Relaxed structures from a DFT study of these cases:
- Mg on Ga's site with added H near the interface of amorphous SiO2 on amorphous InGaZnO4 (model 2)
- Mg on Ga's site near the interface of amorphous SiO2 on amorphous InGaZnO4 (model 2)

They can include metastable forms and reference structures, such as a clean host or a free molecule. Learned potentials proposed many of the starting structures, and made any amorphous part.

A periodic cell (Ga19In20MgO150Si35Zn20, charge +1), relaxed in r2SCAN:
245
Lattice="11 0 0 0 11 0 0 0 26.7144" pbc="T T T"
O 6.93 1.439 0.148
In 8.348 5.765 0.1
O 3.473 9.048 0.131
In 10.919 9.009 0.098
Zn 8.967 1.133 0.224
Zn 10.665 3.489 0.599
O 7.184 3.936 0.552
O 6.661 6.888 0.763
Zn 5.812 0.134 0.891
O 6.724 9.46 0.886
O 9.653 10.527 1.041
Ga 2.478 10.508 1.085
Zn 2.625 7.557 1.224
O 9.651 7.804 1.342
Zn 2.272 2.532 1.671
O 3.897 6.22 1.709
O 4.164 0.05 1.759
O 9.494 2.39 1.807
O 1.396 9.158 1.815
O 0.954 4.064 2.01
O 9.013 5.3 2.124
O 1.54 0.836 2.152
In 8.375 9.218 2.291
Zn 10.63 6.543 2.376
Zn 10.486 0.698 2.457
In 7.831 3.406 2.575
In 5.664 6.607 2.601
O 3.419 3.287 2.967
O 1.411 6.811 2.953
In 2.745 5.215 3.165
O 6.56 1.964 3.378
Ga 4.501 10.191 3.393
O 7.397 7.58 3.496
Ga 1.581 8.559 3.635
O 8.86 10.783 3.62
O 6.69 5.018 3.677
O 3.486 8.683 3.692
O 6.305 10.095 3.669
In 10.978 3.572 3.763
Zn 4.729 2.295 3.863
Ga 8.432 5.94 3.87
Zn 1.812 0.775 4.212
O 0.057 1.608 4.279
O 3.753 0.558 4.411
Ga 7.274 0.586 4.42
O 9.074 4.015 4.423
O 4.357 6.16 4.459
O 10.008 6.677 4.469
O 0.858 9.968 4.622
O 1.478 4.586 5.074
Zn 6.787 8.617 5.109
Zn 9.988 0.117 5.21
Ga 5.697 5.103 5.354
Ga 3.649 7.622 5.479
O 4.548 3.514 5.572
O 1.738 7.737 5.572
O 8.473 1.291 5.806
O 4.949 8.929 5.947
O 6.048 0.719 6.012
Ga 2.702 3.554 6.077
In 0.181 6.302 6.157
O 6.591 6.609 6.227
O 8.163 9.454 6.177
O 2.281 1.749 6.276
In 8.978 3.218 6.412
In 4.15 10.968 6.409
O 6.958 4.104 6.481
Ga 1.005 9.43 6.458
Zn 5.873 2.518 6.752
O 10.914 10.923 6.938
O 3.937 6.657 7.106
O 9.467 5.249 7.185
Zn 7.609 0.166 7.278
O 2.595 9.881 7.286
Ga 0.808 1.435 7.419
O 10.784 2.957 7.485
Ga 7.622 5.659 7.492
Zn 5.532 7.74 7.52
O 10.794 8.266 7.456
Ga 8.963 8.746 7.646
O 2.896 4.052 7.831
O 1.05 6.052 8.193
O 4.375 0.777 8.444
O 6.727 1.837 8.436
O 8.111 2.378 8.392
Ga 2.933 5.879 8.4
O 8.087 7.328 8.447
Zn 10.927 4.511 8.668
Zn 3.236 2.396 8.756
O 8.335 10.086 8.817
O 5.425 8.889 8.99
O 1.598 1.41 9.099
In 3.504 9.75 9.159
O 7.197 5.069 9.254
Ga 0.635 7.86 9.252
O 2.539 7.822 9.554
Ga 8.691 6.164 9.908
O 3.935 5.645 9.967
O 0.465 9.638 10.014
Ga 8.623 2.859 10.118
Zn 9.768 10.618 10.057
O 10.294 7.126 10.245
In 5.424 1.27 10.285
O 9.922 1.567 10.312
O 9.61 4.452 10.276
Mg 5.598 4.622 10.293
O 4.274 3.038 10.365
In 6.985 8.914 10.374
Ga 0.668 2.07 10.524
O 1.217 3.851 10.765
O 3.537 10.729 10.987
Ga 3.639 7.164 11.145
O 7.255 2.343 11.217
O 7.887 7.122 11.267
O 6.139 10.666 11.338
Ga 2.999 4.114 11.39
O 8.698 9.766 11.555
In 1.589 10.178 11.691
O 5.313 7.935 11.793
Zn 10.792 4.789 11.956
O 1.031 1.175 12.055
O 5.63 4.839 12.279
O 2.892 5.816 12.271
In 9.712 8.035 12.296
O 2.737 8.397 12.283
In 7.624 0.409 12.572
In 4.416 9.739 12.748
Zn 6.879 3.489 12.913
O 10.866 6.425 12.881
In 6.76 6.509 12.911
O 3 3.369 13.107
O 0.344 9.23 13.249
Zn 1.581 7.072 13.293
O 8.215 4.795 13.535
O 6.264 1.847 13.585
O 10.511 3.543 13.587
O 9.115 0.718 13.845
In 1.242 2.25 13.756
O 2.542 10.597 13.76
O 8.227 7.715 13.895
In 3.831 5.072 14.055
O 5.706 10.492 14.184
Si 1.24 9.935 14.448
O 5.423 6.432 14.529
Si 9.315 4.13 14.568
Si 5.697 0.985 14.842
O 0.33 0.151 15.043
O 2.47 6.498 15.032
Si 9.69 0.049 15.171
O 4.245 1.526 15.312
O 8.398 3.045 15.378
Si 8.289 8.206 15.443
O 9.155 9.554 15.421
O 1.834 2.769 15.568
O 1.537 8.872 15.617
O 9.962 5.018 15.782
O 4.145 8.377 15.777
Si 5.429 7.396 15.855
Si 2.645 7.774 16.036
O 6.743 8.301 15.951
O 6.722 1.147 16.097
Si 3.296 2.543 16.123
O 4.107 4.054 16.09
O 9.332 0.872 16.505
Si 8.104 1.908 16.496
O 8.99 7.252 16.516
Si 9.5 5.85 17.102
O 5.235 6.323 17.057
Si 4.771 4.822 17.422
O 3.139 2.068 17.638
O 2.519 7.526 17.615
O 6.007 3.94 17.895
O 8.321 5.115 17.934
O 8.083 2.488 17.998
O 10.652 6.174 18.188
O 0.753 0.832 18.378
Si 7.488 3.877 18.546
O 3.674 4.851 18.585
Si 2.018 1.825 18.766
Si 2.6 7.937 19.18
O 9.878 9.806 19.239
O 1.379 3.219 19.272
O 3.015 9.477 19.432
Si 10.863 0.091 19.534
Si 10.901 6.576 19.746
O 1.173 7.562 19.82
O 2.915 1.109 19.914
O 3.692 7.056 19.964
Si 3.829 5.462 20.091
O 7.437 3.877 20.159
O 9.927 1.165 20.333
O 9.715 7.456 20.433
Si 2.575 10.636 20.486
O 0.152 5.186 20.563
Si 9.309 9.018 20.588
O 0.977 10.551 20.593
Si 1.282 4.023 20.672
O 5.291 5.227 20.658
O 2.696 4.755 20.992
O 7.715 9.066 20.954
Si 6.498 4.445 21.359
Si 9.395 0.614 21.773
O 1.027 2.903 21.814
O 9.836 10.007 21.823
O 7.774 0.551 21.892
O 3.2 10.522 21.946
O 5.841 3.253 22.237
Si 7.244 10.023 22.208
O 7.294 5.484 22.274
O 5.652 9.888 22.302
O 10.032 1.551 22.921
Si 4.397 10.615 23
Si 0.456 2.283 23.179
O 4.869 1.104 23.402
O 9.556 4.944 23.428
O 8.803 7.381 23.397
Si 8.215 5.868 23.538
Si 5.279 2.642 23.602
O 7.829 9.725 23.703
O 1.355 1.215 24.031
O 3.912 3.361 24.177
O 0.447 3.476 24.261
O 0.865 6.011 24.296
O 3.871 9.902 24.348
Si 8.835 8.655 24.394
Si 10.723 4.88 24.513
O 6.423 2.846 24.751
O 3.14 7.351 24.801
O 7.501 5.633 24.943
O 10.263 9.172 24.877
Si 1.99 6.372 25.398
O 5.522 8.274 25.449
Si 3.948 8.65 25.353
Si 1.151 1.257 25.648
Si 3.414 3.521 25.703
O 8.111 8.169 25.8
O 2.701 4.956 25.913
O 10.179 4.899 26.069
O 10.727 1.808 26.202
O 2.325 2.359 26.257
O 1.469 10.799 26.262
Si 6.316 2.905 26.367
Si 6.681 8.218 26.54
O 1.245 7.133 26.619
O 4.708 3.17 26.668

A periodic cell (Ga19In20MgO150Si35Zn20, charge +1), relaxed in r2SCAN:
245
Lattice="11 0 0 0 11 0 0 0 26.7144" pbc="T T T"
O 6.971 1.417 0.146
In 8.395 5.752 0.089
O 3.518 9.044 0.13
In 10.988 9.001 0.052
Zn 9.011 1.116 0.206
O 7.243 3.918 0.536
Zn 10.714 3.476 0.598
O 6.721 6.894 0.743
O 6.777 9.454 0.925
Zn 5.873 0.141 0.965
O 9.728 10.507 0.987
Ga 2.538 10.494 1.084
Zn 2.671 7.551 1.228
O 9.739 7.77 1.294
Zn 2.346 2.538 1.682
O 3.961 6.234 1.701
O 4.214 0.02 1.805
O 9.534 2.362 1.777
O 1.444 9.15 1.813
O 1.015 4.062 1.993
O 1.598 0.833 2.127
O 9.08 5.299 2.096
Zn 10.715 6.506 2.337
In 8.486 9.176 2.255
Zn 10.545 0.697 2.42
In 7.898 3.403 2.574
In 5.731 6.648 2.586
O 3.484 3.285 2.987
O 1.478 6.803 2.969
In 2.844 5.226 3.185
O 6.603 1.96 3.357
O 7.465 7.611 3.494
Ga 4.538 10.233 3.475
O 8.936 10.755 3.545
O 6.748 5.046 3.613
Ga 1.61 8.563 3.633
O 3.511 8.725 3.727
In 0.089 3.584 3.777
Ga 8.5 5.939 3.838
O 6.333 10.146 3.793
Zn 4.813 2.36 3.977
Zn 1.898 0.764 4.165
O 0.177 1.618 4.283
Ga 7.363 0.61 4.392
O 9.174 3.999 4.374
O 4.426 6.229 4.438
O 3.811 0.614 4.478
O 10.067 6.682 4.458
O 0.906 9.986 4.619
Zn 10.093 0.069 5.133
O 1.554 4.599 5.102
Zn 6.823 8.633 5.147
Ga 5.742 5.112 5.309
Ga 3.692 7.686 5.469
O 4.59 3.596 5.588
O 1.759 7.781 5.59
O 8.585 1.236 5.664
O 4.969 8.998 6
Ga 2.786 3.573 6.12
O 7.159 4.17 6.212
In 0.254 6.306 6.156
O 6.588 6.666 6.215
O 8.205 9.472 6.214
O 6.101 0.929 6.267
O 2.416 1.759 6.437
In 9.052 3.144 6.368
In 4.224 0.107 6.513
Ga 1.073 9.453 6.477
O 10.946 10.923 6.921
Zn 6.128 2.701 7.125
O 9.579 5.242 7.139
O 3.886 6.693 7.077
Zn 7.768 0.289 7.312
Ga 7.73 5.653 7.301
O 2.636 9.98 7.335
Ga 0.847 1.413 7.436
O 10.848 2.948 7.453
Zn 5.49 7.714 7.534
O 10.822 8.293 7.501
Ga 8.982 8.737 7.664
O 2.804 4.045 7.895
O 7.932 2.199 8.09
O 1.091 6.106 8.274
O 5.658 4.108 8.427
Ga 2.989 5.841 8.394
O 8.164 7.194 8.424
Zn 10.977 4.497 8.635
O 4.401 0.828 8.688
Zn 3.134 2.381 8.804
O 6.942 4.757 8.877
O 8.296 9.999 8.87
O 5.391 8.824 9.035
O 1.461 1.405 9.197
In 3.552 9.82 9.216
Ga 0.654 7.942 9.27
O 2.497 8.02 9.667
Ga 8.257 2.874 9.755
O 4.014 5.831 9.925
Ga 8.862 6.281 9.895
O 9.347 4.486 10.108
O 0.335 9.713 10.063
Zn 9.624 10.655 10.149
O 9.581 1.635 10.357
Mg 5.358 4.419 10.362
O 10.385 7.183 10.364
In 6.92 8.919 10.392
Ga 0.369 2.017 10.537
O 3.86 3.021 10.57
In 5.078 1.299 10.69
O 0.888 3.822 10.79
O 6.748 2.769 10.855
Ga 3.555 7.168 11.141
O 7.79 7.032 11.189
O 3.521 10.696 11.169
O 6.181 10.706 11.319
Ga 2.61 4.001 11.53
O 8.621 9.659 11.639
In 1.507 10.165 11.704
O 5.231 7.948 11.902
Zn 10.494 4.709 11.962
O 0.849 1.148 12.075
O 2.751 5.751 12.205
O 5.45 4.81 12.395
In 9.661 7.984 12.363
O 2.608 8.317 12.372
In 7.486 0.035 12.833
Zn 6.834 3.454 12.773
In 6.663 6.478 12.875
In 4.245 9.592 12.947
O 10.705 6.314 12.956
O 2.737 3.359 13.25
Zn 1.46 6.917 13.283
O 0.22 9.223 13.26
O 6.196 1.806 13.468
O 8.13 4.761 13.477
O 10.366 3.474 13.607
In 1.044 2.164 13.841
O 2.425 10.556 13.823
O 9.016 0.705 13.899
O 8.097 7.713 13.901
In 3.816 5.043 13.987
O 5.67 10.501 14.191
O 5.385 6.409 14.546
Si 1.115 9.872 14.474
Si 9.197 4.119 14.566
Si 5.615 1.041 14.794
O 2.409 6.43 15.011
O 0.225 0.094 15.1
Si 9.59 0.03 15.229
O 4.156 1.565 15.221
O 8.274 3.065 15.399
O 9.01 9.548 15.441
Si 8.167 8.184 15.459
O 1.404 8.78 15.615
O 1.689 2.628 15.662
O 4.039 8.368 15.666
O 9.865 5.022 15.752
Si 5.329 7.386 15.844
Si 2.559 7.717 15.999
O 6.63 8.307 15.98
O 6.62 1.183 16.057
Si 3.199 2.528 16.111
O 3.987 4.049 16.081
O 9.225 0.877 16.54
Si 8 1.921 16.508
O 8.889 7.238 16.517
Si 9.437 5.843 17.091
O 5.085 6.341 17.055
Si 4.671 4.817 17.405
O 3.167 2.033 17.631
O 2.506 7.505 17.585
O 5.952 3.979 17.834
O 8.283 5.101 17.941
O 7.97 2.477 18.012
O 10.614 6.177 18.144
O 0.767 0.805 18.37
Si 7.409 3.888 18.537
O 3.632 4.817 18.617
Si 2.034 1.799 18.758
Si 2.581 7.919 19.153
O 9.89 9.792 19.224
O 1.395 3.194 19.256
O 2.998 9.459 19.399
Si 10.876 0.073 19.531
Si 10.877 6.555 19.71
O 1.153 7.535 19.782
O 2.93 1.085 19.906
O 3.672 7.047 19.943
O 7.366 3.89 20.142
Si 3.796 5.455 20.112
O 9.943 1.153 20.324
O 9.7 7.439 20.406
O 0.119 5.153 20.506
Si 2.586 10.612 20.475
Si 9.31 9.005 20.572
O 0.988 10.534 20.593
Si 1.26 4.002 20.654
O 5.248 5.239 20.712
O 7.719 9.062 20.938
O 2.651 4.764 21.006
Si 6.475 4.453 21.377
Si 9.41 0.601 21.765
O 1.01 2.877 21.789
O 9.846 9.992 21.803
O 7.787 0.547 21.87
O 3.225 10.486 21.926
O 5.852 3.241 22.244
Si 7.262 10.02 22.199
O 7.315 5.474 22.272
O 5.672 9.872 22.302
O 10.051 1.521 22.922
Si 4.412 10.596 22.993
Si 0.473 2.263 23.173
O 4.878 1.088 23.389
O 9.6 4.972 23.414
O 8.806 7.395 23.371
Si 8.245 5.874 23.528
Si 5.302 2.619 23.609
O 7.867 9.741 23.689
O 1.39 1.208 24.019
O 3.945 3.349 24.182
O 0.47 3.469 24.237
O 0.925 5.997 24.292
O 3.881 9.883 24.334
Si 8.872 8.665 24.375
Si 10.766 4.88 24.503
O 6.455 2.814 24.749
O 3.21 7.327 24.81
O 10.317 9.155 24.831
O 7.541 5.639 24.935
Si 2.048 6.356 25.399
Si 3.995 8.645 25.354
O 5.577 8.312 25.452
Si 1.2 1.244 25.642
Si 3.458 3.507 25.712
O 8.159 8.205 25.791
O 2.747 4.941 25.924
O 10.226 4.888 26.057
O 10.777 1.8 26.186
O 2.374 2.343 26.254
O 1.528 10.785 26.251
Si 6.362 2.885 26.368
Si 6.736 8.239 26.543
O 1.301 7.127 26.611
O 4.755 3.157 26.672

A periodic cell (Ga19In20MgO150Si35Zn20, net moment 1 μB), relaxed in r2SCAN:
245
Lattice="11 0 0 0 11 0 0 0 26.7144" pbc="T T T"
In 8.389 5.784 0.109
O 3.502 9.041 0.145
In 10.977 9.017 0.08
Zn 9.018 1.144 0.24
O 6.979 1.444 0.154
O 7.233 3.945 0.547
Zn 10.713 3.504 0.617
O 6.688 6.904 0.755
O 6.78 9.479 0.914
Zn 5.888 0.175 0.991
O 9.729 10.53 1.01
Ga 2.53 10.504 1.109
Zn 2.649 7.548 1.242
O 9.705 7.793 1.303
Zn 2.34 2.53 1.726
O 3.94 6.226 1.708
O 4.218 0.027 1.795
O 9.529 2.397 1.798
O 1.433 9.158 1.823
O 1.008 4.051 2.019
O 9.06 5.31 2.111
O 1.615 0.83 2.168
In 8.46 9.214 2.28
Zn 10.675 6.553 2.382
Zn 10.55 0.706 2.455
In 7.872 3.414 2.589
In 5.699 6.642 2.608
O 1.464 6.816 2.943
O 3.513 3.303 2.978
In 2.805 5.221 3.19
O 6.591 1.964 3.362
O 7.447 7.611 3.47
Ga 4.548 10.22 3.453
O 6.725 5.041 3.648
O 8.911 10.8 3.556
Ga 1.626 8.562 3.652
O 3.527 8.713 3.724
In 0.028 3.58 3.787
O 6.346 10.147 3.764
Ga 8.469 5.955 3.857
Zn 4.799 2.349 3.999
O 0.131 1.608 4.247
Zn 1.895 0.802 4.275
Ga 7.338 0.632 4.447
O 9.119 4.048 4.411
O 10.044 6.716 4.438
O 3.844 0.584 4.487
O 4.4 6.209 4.455
O 0.897 9.98 4.626
O 1.517 4.613 5.061
Zn 6.869 8.639 5.13
Zn 10.059 0.07 5.161
Ga 5.718 5.111 5.337
Ga 3.692 7.654 5.508
O 4.571 3.58 5.604
O 1.776 7.738 5.56
O 8.613 1.332 5.674
O 5.016 8.948 5.981
Ga 2.745 3.581 6.085
In 0.21 6.317 6.141
O 6.63 6.687 6.149
O 8.292 9.543 6.097
O 6.163 0.898 6.201
O 2.312 1.773 6.243
In 9.001 3.245 6.424
O 7.017 4.191 6.41
Ga 1.058 9.457 6.469
In 4.299 10.983 6.484
O 10.961 10.956 6.937
O 9.514 5.304 7.14
O 3.964 6.636 7.119
Zn 6.078 2.642 7.162
Zn 7.847 0.375 7.299
O 2.667 9.846 7.251
Ga 0.852 1.483 7.394
O 10.839 3.011 7.438
Ga 7.683 5.748 7.393
O 10.836 8.298 7.443
Zn 5.575 7.715 7.525
Ga 9.012 8.815 7.588
O 2.793 4.047 7.85
O 7.937 2.274 8.15
O 1.047 6.081 8.191
Ga 2.921 5.863 8.399
O 8.125 7.415 8.387
O 4.385 0.582 8.541
Zn 10.963 4.508 8.703
Zn 3.357 2.419 8.765
O 8.361 10.135 8.777
O 5.391 2.966 8.926
O 1.658 1.459 9.061
O 7.18 5.192 9.12
O 5.397 8.752 9.057
Ga 0.635 7.824 9.238
In 3.499 9.696 9.174
O 2.549 7.779 9.575
Ga 8.54 2.751 9.821
Ga 8.663 6.162 9.846
O 3.811 5.529 10.017
O 0.506 9.606 10.002
Zn 9.834 10.606 9.994
O 9.929 1.555 10.121
Mg 5.571 4.58 10.069
O 9.492 4.389 10.182
O 10.284 7.087 10.225
In 7.031 8.93 10.299
In 5.27 1.248 10.403
Ga 0.661 2.079 10.461
O 3.821 2.759 10.692
O 1.078 3.892 10.745
O 3.521 10.677 11.034
O 7.288 2.206 11.098
Ga 3.604 7.132 11.165
O 7.856 7.132 11.213
O 6.127 10.602 11.338
Ga 2.848 4.172 11.424
O 8.744 9.765 11.495
In 1.563 10.178 11.716
O 5.249 7.867 11.834
Zn 10.617 4.73 11.919
O 0.904 1.16 12.014
O 5.699 4.774 12.029
O 2.829 5.843 12.328
In 9.646 7.988 12.263
O 2.684 8.391 12.302
In 7.68 0.448 12.415
In 4.402 9.679 12.748
Zn 6.846 3.433 12.756
In 6.667 6.437 12.816
O 10.77 6.364 12.861
O 2.796 3.429 13.175
Zn 1.456 7.106 13.257
O 0.294 9.152 13.284
O 6.225 1.793 13.485
O 8.141 4.739 13.513
O 10.426 3.495 13.582
O 9.019 0.723 13.848
In 1.129 2.186 13.758
O 8.138 7.638 13.843
O 2.421 10.629 13.771
In 3.578 5.081 14.171
O 5.568 10.461 14.233
O 5.311 6.309 14.482
Si 1.15 9.928 14.468
Si 9.238 4.098 14.552
Si 5.631 0.983 14.768
O 0.204 0.125 15.043
O 2.265 6.51 15.078
Si 9.568 0.012 15.157
O 4.19 1.584 15.224
O 8.348 3.027 15.403
Si 8.194 8.145 15.38
O 9.03 9.512 15.357
O 1.729 2.678 15.594
O 4.06 8.308 15.696
O 1.478 8.931 15.69
O 9.9 5.005 15.752
Si 5.333 7.312 15.781
O 6.646 8.214 15.88
Si 2.552 7.787 16.049
O 6.618 1.169 16.055
Si 3.213 2.5 16.103
O 3.966 4.043 16.132
O 9.202 0.8 16.511
Si 8.011 1.881 16.487
O 8.911 7.232 16.485
O 5.135 6.291 17.029
Si 9.439 5.836 17.069
Si 4.69 4.797 17.432
O 3.119 1.996 17.619
O 2.507 7.536 17.633
O 5.945 3.929 17.876
O 8.274 5.086 17.911
O 7.995 2.453 17.997
O 10.59 6.176 18.161
O 0.734 0.803 18.39
Si 7.429 3.86 18.524
O 3.64 4.833 18.637
Si 2.005 1.794 18.761
Si 2.57 7.926 19.2
O 1.381 3.197 19.26
O 9.874 9.783 19.255
O 2.992 9.461 19.465
Si 10.851 0.07 19.553
Si 10.86 6.553 19.721
O 1.133 7.539 19.811
O 2.905 1.095 19.918
O 3.653 7.045 19.997
O 7.388 3.886 20.137
Si 3.797 5.452 20.136
O 9.914 1.146 20.347
O 9.683 7.431 20.431
O 0.119 5.154 20.521
Si 2.565 10.632 20.51
Si 9.293 8.996 20.599
O 0.966 10.548 20.621
Si 1.254 3.998 20.662
O 5.255 5.232 20.723
O 2.654 4.743 21.021
O 7.701 9.057 20.965
Si 6.49 4.444 21.371
Si 9.393 0.595 21.791
O 0.994 2.87 21.795
O 9.827 9.985 21.832
O 7.771 0.543 21.9
O 3.203 10.537 21.963
O 5.864 3.234 22.244
Si 7.241 10.016 22.224
O 7.32 5.467 22.275
O 5.649 9.879 22.317
O 10.039 1.52 22.942
Si 4.401 10.615 23.02
Si 0.462 2.265 23.187
O 4.891 1.098 23.421
O 9.6 4.975 23.418
O 8.801 7.396 23.381
Si 8.243 5.872 23.537
Si 5.311 2.635 23.62
O 7.841 9.732 23.713
O 1.379 1.214 24.035
O 3.951 3.365 24.187
O 0.465 3.477 24.242
O 0.921 6.003 24.29
Si 8.858 8.661 24.394
O 3.867 9.899 24.358
Si 10.761 4.889 24.511
O 6.464 2.839 24.756
O 3.202 7.34 24.808
O 7.543 5.635 24.945
O 10.297 9.161 24.854
Si 2.041 6.369 25.4
Si 3.982 8.655 25.371
O 5.566 8.324 25.458
Si 1.199 1.26 25.661
Si 3.457 3.519 25.718
O 8.142 8.184 25.802
O 2.743 4.954 25.921
O 10.219 4.904 26.062
O 10.778 1.823 26.204
O 2.376 2.355 26.258
O 1.522 10.801 26.27
Si 6.365 2.908 26.376
O 1.288 7.141 26.605
Si 6.719 8.248 26.557
O 4.756 3.173 26.672

A periodic cell (Ga19In20MgO150Si35Zn20, charge +1), relaxed in HSE06:
245
Lattice="11 0 0 0 11 0 0 0 26.7144" pbc="T T T"
In 8.29 5.678 0.018
O 3.518 9.11 0.125
In 10.953 9.068 0.107
Zn 8.969 1.163 0.205
O 6.903 1.408 0.153
O 7.176 3.895 0.533
Zn 10.669 3.527 0.592
O 6.687 6.864 0.735
Zn 5.811 0.067 0.88
O 6.781 9.432 0.917
O 9.694 10.589 1.034
Ga 2.507 10.565 1.109
Zn 2.661 7.617 1.21
O 9.753 7.924 1.415
Zn 2.291 2.595 1.681
O 3.945 6.295 1.71
O 4.192 0.069 1.806
O 9.471 2.424 1.753
O 1.448 9.205 1.816
O 0.952 4.108 2.002
O 9.01 5.356 2.041
O 1.593 0.892 2.179
Zn 10.69 6.549 2.313
In 8.453 9.279 2.302
Zn 10.519 0.781 2.436
In 7.859 3.44 2.574
In 5.711 6.667 2.586
O 1.462 6.853 2.937
O 3.435 3.36 2.977
In 2.809 5.292 3.162
O 6.588 2.06 3.468
O 7.422 7.652 3.471
Ga 4.511 10.267 3.462
O 6.735 5.088 3.647
Ga 1.602 8.602 3.633
O 8.855 10.858 3.604
O 3.5 8.76 3.739
In 0.057 3.631 3.786
Ga 8.471 6.013 3.782
O 6.303 10.192 3.769
Zn 4.737 2.369 3.903
O 0.067 1.663 4.245
Zn 1.837 0.832 4.272
O 9.126 4.06 4.34
O 4.399 6.234 4.432
O 10.049 6.689 4.417
O 3.801 0.626 4.513
Ga 7.301 0.66 4.468
O 0.875 10.014 4.616
O 1.501 4.653 5.079
Zn 6.833 8.668 5.126
Zn 10.019 0.131 5.175
Ga 5.732 5.171 5.319
Ga 3.667 7.683 5.472
O 1.746 7.786 5.547
O 4.559 3.611 5.577
O 8.536 1.355 5.806
O 4.992 8.963 5.977
Ga 2.718 3.633 6.098
In 0.207 6.364 6.123
O 8.24 9.526 6.141
O 6.12 0.841 6.207
O 6.594 6.666 6.208
O 2.203 1.86 6.259
In 8.966 3.307 6.31
O 7.01 4.165 6.421
Ga 1.033 9.475 6.455
In 4.257 10.954 6.481
Zn 5.828 2.662 6.841
O 10.929 10.955 6.918
O 9.488 5.311 7.103
O 3.913 6.687 7.063
Zn 7.741 0.275 7.304
O 2.63 9.892 7.265
Ga 0.756 1.498 7.404
Ga 7.661 5.74 7.44
O 10.818 8.306 7.447
O 10.648 2.957 7.502
Zn 5.507 7.732 7.545
Ga 8.985 8.802 7.626
O 2.952 4.081 7.852
O 1.044 6.035 8.146
Ga 2.938 5.931 8.401
O 8.113 7.39 8.407
O 4.303 0.713 8.512
O 7.673 2.293 8.504
Zn 10.835 4.561 8.615
Zn 3.195 2.396 8.762
O 6.269 2.584 8.78
O 8.333 10.13 8.798
O 5.394 8.866 9.029
O 1.546 1.457 9.076
O 7.236 5.147 9.169
Ga 0.617 7.849 9.234
In 3.465 9.715 9.172
O 2.503 7.797 9.513
O 4.061 5.739 9.871
Ga 8.667 6.179 9.883
O 0.453 9.611 10.039
Ga 8.589 2.797 10.086
Mg 5.609 4.521 10.115
Zn 9.756 10.582 10.076
O 9.91 1.54 10.178
O 9.564 4.405 10.246
O 10.283 7.09 10.21
In 5.306 1.246 10.342
O 4.147 3.005 10.441
In 6.952 8.908 10.392
Ga 0.631 2.041 10.536
O 1.186 3.788 10.879
O 3.494 10.685 11.012
Ga 3.709 7.094 11.136
O 7.876 7.126 11.249
O 7.334 2.225 11.289
O 6.098 10.656 11.335
Ga 2.956 3.998 11.51
O 8.666 9.739 11.55
In 1.564 10.131 11.714
O 5.322 7.922 11.831
Zn 10.719 4.719 11.969
O 0.953 1.122 12.07
O 5.761 4.784 12.076
O 2.737 8.325 12.232
O 2.962 5.734 12.26
In 9.665 7.988 12.287
In 7.59 0.407 12.552
In 4.387 9.686 12.749
O 10.842 6.385 12.826
Zn 6.865 3.44 12.883
In 6.724 6.431 12.859
O 2.929 3.329 13.238
Zn 1.551 7.048 13.214
O 0.333 9.134 13.254
O 6.215 1.814 13.603
O 10.47 3.475 13.616
O 8.183 4.72 13.609
In 1.16 2.175 13.797
O 2.485 10.523 13.757
O 9.026 0.608 13.892
O 8.191 7.62 13.87
In 3.674 5.042 14.169
O 5.635 10.452 14.184
O 5.354 6.315 14.484
Si 1.189 9.872 14.457
Si 9.285 4.05 14.614
Si 5.654 0.935 14.842
O 0.258 0.075 15.034
O 2.351 6.471 15.031
Si 9.623 10.936 15.196
O 4.207 1.469 15.332
O 8.417 2.946 15.439
Si 8.238 8.097 15.418
O 9.137 9.423 15.424
O 1.774 2.631 15.618
O 4.099 8.283 15.715
O 1.5 8.852 15.655
O 9.962 4.94 15.809
Si 5.378 7.299 15.797
O 6.683 8.211 15.883
Si 2.594 7.736 16.034
O 6.675 1.077 16.101
Si 3.249 2.461 16.148
O 4.025 3.993 16.125
O 9.26 0.728 16.545
Si 8.064 1.801 16.523
O 8.883 7.131 16.509
O 5.191 6.248 17.015
Si 9.474 5.773 17.114
Si 4.745 4.757 17.427
O 2.521 7.484 17.61
O 3.14 2.012 17.672
O 5.998 3.888 17.86
O 8.024 2.375 18.026
O 8.342 4.997 17.963
O 10.614 6.172 18.185
O 0.75 0.81 18.404
Si 7.463 3.786 18.544
O 3.688 4.813 18.62
Si 2.015 1.794 18.796
Si 2.594 7.913 19.169
O 1.394 3.198 19.286
O 9.868 9.796 19.254
O 3.008 9.452 19.409
Si 10.863 0.065 19.553
Si 10.89 6.565 19.737
O 1.165 7.543 19.797
O 2.903 1.076 19.947
O 3.683 7.041 19.961
Si 3.831 5.453 20.11
O 7.386 3.812 20.15
O 9.946 1.147 20.354
O 9.722 7.45 20.445
O 0.155 5.174 20.544
Si 2.573 10.591 20.485
Si 9.312 9.008 20.602
O 0.977 10.501 20.596
Si 1.285 4.018 20.673
O 5.291 5.242 20.686
O 2.693 4.753 21.006
O 7.724 9.059 20.973
Si 6.504 4.445 21.352
Si 9.413 0.604 21.791
O 1.022 2.906 21.816
O 9.842 9.997 21.835
O 7.795 0.545 21.913
O 3.212 10.444 21.933
O 7.36 5.491 22.201
Si 7.268 10.019 22.226
O 5.856 3.283 22.263
O 5.678 9.896 22.314
O 10.049 1.545 22.934
Si 4.405 10.611 22.98
Si 0.463 2.295 23.186
O 4.827 1.124 23.334
O 9.598 4.976 23.401
O 8.827 7.392 23.39
Si 8.244 5.876 23.487
Si 5.268 2.64 23.595
O 7.849 9.719 23.722
O 1.369 1.24 24.04
O 3.918 3.373 24.177
O 0.459 3.498 24.252
O 0.905 6.03 24.298
O 3.91 9.925 24.348
Si 8.864 8.651 24.401
Si 10.751 4.91 24.498
O 6.404 2.788 24.755
O 3.183 7.382 24.811
O 7.487 5.61 24.86
O 10.281 9.176 24.893
Si 2.026 6.405 25.397
Si 3.989 8.683 25.358
O 5.563 8.314 25.471
Si 1.166 1.298 25.654
Si 3.424 3.548 25.698
O 8.151 8.135 25.802
O 2.741 4.992 25.908
O 10.178 4.93 26.039
O 10.743 1.845 26.191
O 2.327 2.407 26.258
O 1.498 10.852 26.285
Si 6.296 2.861 26.367
Si 6.729 8.211 26.548
O 1.283 7.169 26.611
O 4.703 3.174 26.666
